Relaxed crystal structures

BaMg5As4 (P-3m1), relaxed in r2SCAN:
{"group": "P-3m1", "cell": {"a": 4.368, "c": 14.475}, "sites": [["Ba", "1a", 0, 0, 0], ["Mg", "1b", 0, 0, 0.5], ["Mg", "2d", "1/3", "2/3", 0.2054], ["Mg", "2d", "1/3", "2/3", 0.6623], ["As", "2d", "1/3", "2/3", 0.3934], ["As", "2d", "1/3", "2/3", 0.8501]]}

BaMg6Si2As2 (I4/mmm), relaxed in r2SCAN:
{"group": "I4/mmm", "cell": {"a": 4.409, "c": 26.439}, "sites": [["Ba", "2a", 0, 0, 0], ["As", "4e", 0, 0, 0.4279], ["Mg", "8g", 0, 0.5, 0.1302], ["Si", "4e", 0, 0, 0.1899], ["Mg", "4d", 0, 0.5, 0.25]]}

BaMg6Si2As2 (R-3m), relaxed in r2SCAN:
{"group": "R-3m", "cell": {"a": 4.478, "c": 45.142}, "sites": [["Ba", "3a", 0, 0, 0], ["As", "6c", 0, 0, 0.3804], ["Mg", "6c", 0, 0, 0.2681], ["Mg", "6c", 0, 0, 0.4398], ["Mg", "6c", 0, 0, 0.1465], ["Si", "6c", 0, 0, 0.2072]]}

MgGeAs2 (P-4m2), relaxed in r2SCAN:
{"group": "P-4m2", "cell": {"a": 4.022, "c": 6.083}, "sites": [["Mg", "1a", 0, 0, 0], ["Ge", "1c", 0.5, 0.5, 0.5], ["As", "2g", 0, 0.5, 0.2637]]}

K2Mg4SiAs2 (I4/mmm), relaxed in r2SCAN:
{"group": "I4/mmm", "cell": {"a": 4.51, "c": 21.922}, "sites": [["Si", "2a", 0, 0, 0], ["Mg", "8g", 0, 0.5, 0.0714], ["As", "4e", 0, 0, 0.36], ["K", "4e", 0, 0, 0.1991]]}

KMg3GeAs (P4/nmm), relaxed in r2SCAN:
{"group": "P4/nmm", "origin": 1, "cell": {"a": 4.508, "c": 14.168}, "sites": [["Mg", "2a", 0, 0, 0], ["Mg", "4f", 0, 0, 0.2235], ["Ge", "2c", 0, 0.5, 0.112], ["As", "2c", 0, 0.5, 0.6704], ["K", "2c", 0, 0.5, 0.4215]]}

K4Mg3ZnAs4 (P-42m), relaxed in r2SCAN:
{"group": "P-42m", "cell": {"a": 6.333, "c": 7.761}, "sites": [["Zn", "1a", 0, 0, 0], ["Mg", "1d", 0.5, 0.5, 0], ["Mg", "2e", 0.5, 0, 0], ["As", "4n", 0.2457, 0.2457, 0.1898], ["K", "4n", 0.2465, 0.2465, 0.6454]]}
